Relaxed structures: R-3c LaAlO3(11-20) on I41/a CaMoO4(001)

2 cells of LaAlO3(11-20) on 3 of CaMoO4(001), with [1-10-1] along [100]; the film is strained by +3.4% and −2.4% in the plane and −0.5% along its normal. The learned potential PET-MAD placed the film on the substrate, for up to three pairs of terminations. DFT then relaxed up to 6 Å on each side of the interface, with the rest of the substrate held and the rest of the film rigid, and the same atoms of each slab alone.

The interface (28 Al, 21 Ca, 28 La, 21 Mo and 168 O atoms), relaxed in r2SCAN+rVV10:
266
Lattice="5.2092 0 0 0 15.6275 0 0 0 51.2" pbc="T T F"
O 4.327 1.164 6.559
O 0.876 4.057 6.557
O 4.327 6.373 6.559
O 0.876 9.266 6.557
O 4.327 11.582 6.559
O 0.876 14.475 6.557
Mo 5.205 0.004 7.533
Mo 5.205 5.213 7.533
Mo 5.205 10.422 7.533
Ca 2.602 2.605 7.586
Ca 2.602 7.814 7.586
Ca 2.602 13.023 7.586
O 1.283 0.893 8.436
O 3.923 4.317 8.435
O 1.283 6.103 8.436
O 3.923 9.527 8.435
O 1.283 11.312 8.436
O 3.923 14.736 8.435
O 3.955 1.758 9.371
O 1.255 3.451 9.374
O 3.955 6.967 9.371
O 1.255 8.66 9.374
O 3.955 12.176 9.371
O 1.255 13.869 9.374
Ca 2.603 0 10.309
Mo 0 2.604 10.314
Ca 2.603 5.21 10.309
Mo 0 7.814 10.314
Ca 2.603 10.419 10.309
Mo 0 13.023 10.314
O 0.802 1.357 11.286
O 4.406 3.852 11.285
O 0.802 6.566 11.286
O 4.406 9.061 11.285
O 0.802 11.775 11.286
O 4.406 14.27 11.285
O 3.404 1.343 12.195
O 1.805 3.866 12.195
O 3.404 6.552 12.195
O 1.805 9.076 12.195
O 3.404 11.761 12.195
O 1.805 14.285 12.195
Ca 0 0 13.163
Mo 2.605 2.605 13.163
Ca 0 5.209 13.163
Mo 2.605 7.814 13.163
Ca 0 10.418 13.163
Mo 2.605 13.023 13.163
O 1.343 1.805 14.131
O 3.866 3.404 14.131
O 1.343 7.015 14.131
O 3.866 8.613 14.131
O 1.343 12.224 14.131
O 3.866 13.822 14.131
O 3.866 0.799 15.021
O 1.343 4.41 15.021
O 3.866 6.008 15.021
O 1.343 9.619 15.021
O 3.866 11.217 15.021
O 1.343 14.828 15.021
Mo 2.605 0 15.989
Ca 0 2.605 15.989
Mo 2.605 5.209 15.989
Ca 0 7.814 15.989
Mo 2.605 10.418 15.989
Ca 0 13.023 15.989
O 1.805 1.262 16.957
O 3.404 3.947 16.957
O 1.805 6.471 16.957
O 3.404 9.157 16.957
O 1.805 11.68 16.957
O 3.404 14.366 16.957
O 4.41 1.262 17.847
O 0.799 3.947 17.847
O 4.41 6.471 17.847
O 0.799 9.157 17.847
O 4.41 11.68 17.847
O 0.799 14.366 17.847
Mo 0 0 18.815
Ca 2.605 2.605 18.815
Mo 0 5.209 18.815
Ca 2.605 7.814 18.815
Mo 0 10.418 18.815
Ca 2.605 13.023 18.815
O 1.262 0.799 19.783
O 3.947 4.41 19.783
O 1.262 6.008 19.783
O 3.947 9.619 19.783
O 1.262 11.217 19.783
O 3.947 14.828 19.783
O 1.153 8.627 20.634
O 3.943 1.771 20.667
O 1.352 3.397 20.715
O 4.01 7.006 20.699
O 3.972 12.227 20.697
O 1.212 13.839 20.73
Mo 0.035 2.563 21.596
Ca 2.706 5.176 21.629
Ca 2.571 10.465 21.597
Ca 2.559 0.023 21.712
Mo 0.009 7.817 21.704
Mo 5.173 13.05 21.712
O 0.996 6.544 22.517
O 0.787 1.368 22.628
O 4.475 3.85 22.55
O 4.199 9.041 22.61
O 0.857 11.795 22.638
O 4.278 14.288 22.624
O 1.523 9.032 23.228
O 3.694 6.65 23.43
O 3.519 11.858 23.504
O 3.421 1.173 23.641
O 1.549 14.195 23.575
Mo 2.606 7.917 24.148
O 2.109 3.812 24.21
Ca 0.172 5.303 24.387
Mo 2.322 12.814 24.418
Ca 5.043 10.232 24.46
Mo 3.215 2.537 24.764
Ca 4.908 15.227 24.752
O 4.708 3.318 25.104
O 1.62 6.929 25.185
O 1.421 11.552 25.226
O 3.293 8.976 25.36
O 3.104 13.645 25.78
O 2.557 1.814 26.306
O 5.148 1.16 26.358
O 0.317 9.398 26.547
O 0.301 13.642 26.519
O 0.074 5.501 26.631
O 3.887 11.385 27.427
La 1.14 3.492 27.579
La 1.224 7.488 27.606
Al 4.046 9.449 27.648
Al 4.014 13.371 27.598
Al 3.934 1.532 27.68
La 1.26 11.417 27.655
La 1.299 15.325 27.719
O 3.897 3.563 27.756
Al 3.975 5.495 27.835
O 3.813 7.484 27.768
O 3.752 15.253 27.891
O 2.346 5.43 28.651
O 2.538 9.546 28.791
O 2.505 13.204 28.788
O 0.052 1.649 28.952
O 2.635 1.66 29.038
O 5.134 9.522 29.088
O 5.101 13.231 29.116
O 4.993 5.527 29.288
O 1.353 7.49 30.198
O 1.306 15.261 30.248
Al 1.292 1.611 30.323
La 3.872 3.503 30.308
Al 1.301 5.527 30.312
La 3.916 7.532 30.343
Al 1.297 9.435 30.301
La 3.891 11.39 30.291
Al 1.318 13.319 30.306
La 3.906 15.273 30.326
O 1.284 3.577 30.377
O 1.324 11.376 30.417
O 2.775 5.576 31.455
O 2.741 13.398 31.508
O 5.118 1.536 31.559
O 5.196 9.329 31.626
O 2.594 9.373 31.647
O 2.513 1.554 31.737
O 0.191 5.615 31.837
O 0.136 13.392 31.775
O 3.914 3.568 32.869
O 3.914 11.382 32.869
Al 3.913 1.615 32.976
La 1.308 3.569 32.981
Al 3.913 5.522 32.976
La 1.308 7.477 32.971
Al 3.913 9.429 32.976
La 1.308 11.383 32.981
Al 3.913 13.335 32.976
La 1.308 15.29 32.971
O 3.911 7.475 33.084
O 3.911 15.288 33.084
O 0.124 1.689 34.188
O 2.493 5.444 34.188
O 0.124 9.503 34.188
O 2.493 13.258 34.188
O 2.729 1.69 34.427
O 5.098 5.447 34.427
O 2.729 9.504 34.427
O 5.098 13.26 34.427
O 1.31 7.475 35.531
O 1.31 15.289 35.531
Al 1.308 1.615 35.638
La 3.912 3.57 35.633
Al 1.308 5.522 35.638
La 3.913 7.476 35.643
Al 1.308 9.428 35.638
La 3.912 11.383 35.633
Al 1.308 13.336 35.638
La 3.913 15.29 35.643
O 1.306 3.568 35.746
O 1.306 11.381 35.746
O 5.098 1.538 36.85
O 2.728 5.596 36.85
O 5.098 9.351 36.85
O 2.728 13.41 36.85
O 2.493 1.54 37.089
O 0.124 5.597 37.089
O 2.493 9.354 37.089
O 0.124 13.411 37.089
O 3.914 3.568 38.193
O 3.914 11.382 38.193
Al 3.913 1.615 38.3
La 1.308 3.569 38.305
Al 3.913 5.522 38.3
La 1.308 7.477 38.295
Al 3.913 9.429 38.3
La 1.308 11.383 38.305
Al 3.913 13.335 38.3
La 1.308 15.29 38.295
O 3.911 7.475 38.408
O 3.911 15.288 38.408
O 0.175 1.675 39.448
O 0.175 9.489 39.448
O 2.589 5.448 39.614
O 5.198 5.444 39.63
O 2.589 13.261 39.614
O 5.198 13.257 39.63
O 2.761 1.693 39.786
O 2.761 9.507 39.786
La 3.895 3.599 40.946
La 3.877 7.441 40.939
O 1.344 7.479 40.875
La 3.895 11.413 40.946
O 1.344 15.293 40.875
La 3.877 15.255 40.939
Al 1.314 1.62 40.965
Al 1.297 5.514 40.965
Al 1.314 9.434 40.965
Al 1.297 13.328 40.965
O 1.292 3.564 41.054
O 1.292 11.378 41.054
O 5.021 1.542 42.021
O 5.021 9.356 42.021
O 5.125 5.609 42.135
O 5.125 13.422 42.135
O 2.538 5.551 42.419
O 2.538 13.364 42.419
O 2.435 1.581 42.546
O 2.435 9.395 42.546
Al 4.01 1.589 43.503
Al 4.039 5.54 43.54
Al 4.01 9.402 43.503
Al 4.039 13.354 43.54
O 3.807 3.581 43.586
O 3.807 11.395 43.586
La 1.198 3.569 43.703
La 1.191 7.469 43.706
O 3.767 7.46 43.707
La 1.198 11.382 43.703
La 1.191 15.283 43.706
O 3.767 15.274 43.707
O 0.237 1.623 44.605
O 0.237 9.437 44.605
O 0.271 5.505 44.667
O 0.271 13.318 44.667

The strained slab of R-3c LaAlO3(11-20) alone (28 Al, 28 La and 84 O atoms), relaxed in r2SCAN+rVV10:
140
Lattice="5.2092 0 0 0 15.6275 0 0 0 32" pbc="T T F"
O 0.258 1.602 6.967
O 0.239 5.539 7.032
O 0.259 9.416 6.967
O 0.239 13.353 7.032
La 1.208 3.565 7.898
O 3.768 3.564 7.921
La 1.213 7.483 7.911
La 1.208 11.379 7.898
O 3.768 11.378 7.921
La 1.213 15.297 7.911
O 3.798 7.492 8.041
O 3.798 15.306 8.041
Al 4.04 1.641 8.091
Al 4.016 5.503 8.126
Al 4.04 9.454 8.091
Al 4.016 13.317 8.126
O 2.436 5.491 9.08
O 2.436 13.304 9.08
O 2.521 1.657 9.185
O 2.522 9.47 9.186
O 5.11 1.707 9.499
O 5.11 9.521 9.499
O 5.016 5.463 9.61
O 5.017 13.276 9.61
O 1.297 7.478 10.562
O 1.297 15.291 10.562
Al 1.29 1.615 10.663
La 3.875 3.549 10.69
Al 1.312 5.535 10.663
La 3.894 7.506 10.683
Al 1.29 9.429 10.663
La 3.875 11.362 10.69
Al 1.312 13.349 10.663
La 3.895 15.32 10.683
O 1.338 3.581 10.751
O 1.338 11.394 10.752
O 2.76 5.606 11.842
O 2.76 13.42 11.842
O 5.199 1.538 12.004
O 2.591 1.551 12.008
O 2.591 9.364 12.008
O 5.199 9.352 12.003
O 0.171 5.594 12.18
O 0.171 13.408 12.18
O 3.911 3.575 13.231
O 3.911 11.389 13.231
Al 3.91 1.623 13.338
La 1.305 3.577 13.343
Al 3.91 5.529 13.339
La 1.304 7.484 13.334
Al 3.91 9.436 13.338
La 1.305 11.39 13.343
Al 3.91 13.343 13.339
La 1.304 15.298 13.334
O 3.908 7.482 13.447
O 3.908 15.296 13.447
O 0.12 1.697 14.55
O 2.49 5.452 14.55
O 0.12 9.51 14.55
O 2.49 13.266 14.55
O 2.726 1.698 14.79
O 5.095 5.454 14.789
O 2.726 9.512 14.79
O 5.095 13.268 14.789
O 1.307 7.482 15.893
O 1.307 15.296 15.893
Al 1.305 1.622 16.001
La 3.909 3.577 15.996
Al 1.305 5.529 16
La 3.91 7.483 16.005
Al 1.305 9.436 16.001
La 3.909 11.391 15.996
Al 1.305 13.343 16
La 3.91 15.297 16.005
O 1.303 3.575 16.109
O 1.303 11.389 16.109
O 5.095 1.545 17.212
O 2.725 5.604 17.212
O 5.095 9.359 17.212
O 2.725 13.417 17.212
O 2.49 1.547 17.451
O 0.121 5.605 17.451
O 2.49 9.361 17.451
O 0.121 13.418 17.451
O 3.911 3.575 18.555
O 3.911 11.389 18.555
Al 3.91 1.623 18.663
La 1.305 3.577 18.667
Al 3.91 5.529 18.663
La 1.304 7.484 18.658
Al 3.91 9.436 18.663
La 1.305 11.39 18.667
Al 3.91 13.343 18.663
La 1.304 15.298 18.658
O 3.908 7.482 18.771
O 3.908 15.296 18.771
O 0.172 1.683 19.811
O 0.172 9.496 19.811
O 2.586 5.455 19.977
O 5.195 5.451 19.993
O 2.586 13.269 19.977
O 5.195 13.265 19.993
O 2.758 1.701 20.148
O 2.758 9.514 20.148
O 1.341 7.487 21.238
O 1.341 15.301 21.238
Al 1.311 1.627 21.327
La 3.892 3.607 21.308
Al 1.294 5.522 21.328
La 3.873 7.448 21.302
Al 1.311 9.441 21.327
La 3.892 11.421 21.308
Al 1.294 13.335 21.328
La 3.873 15.262 21.302
O 1.288 3.571 21.416
O 1.288 11.385 21.416
O 5.017 1.549 22.383
O 5.017 9.363 22.383
O 5.122 5.616 22.497
O 5.122 13.43 22.497
O 2.534 5.558 22.781
O 2.534 13.372 22.781
O 2.432 1.588 22.908
O 2.432 9.402 22.908
Al 4.007 1.596 23.865
O 3.804 3.588 23.949
Al 4.036 5.548 23.903
Al 4.007 9.41 23.865
O 3.804 11.402 23.949
Al 4.036 13.361 23.903
La 1.195 3.576 24.065
La 1.188 7.477 24.069
O 3.764 7.467 24.07
La 1.195 11.39 24.065
La 1.188 15.291 24.069
O 3.764 15.281 24.07
O 0.234 1.631 24.967
O 0.268 5.512 25.029
O 0.234 9.445 24.967
O 0.268 13.326 25.029
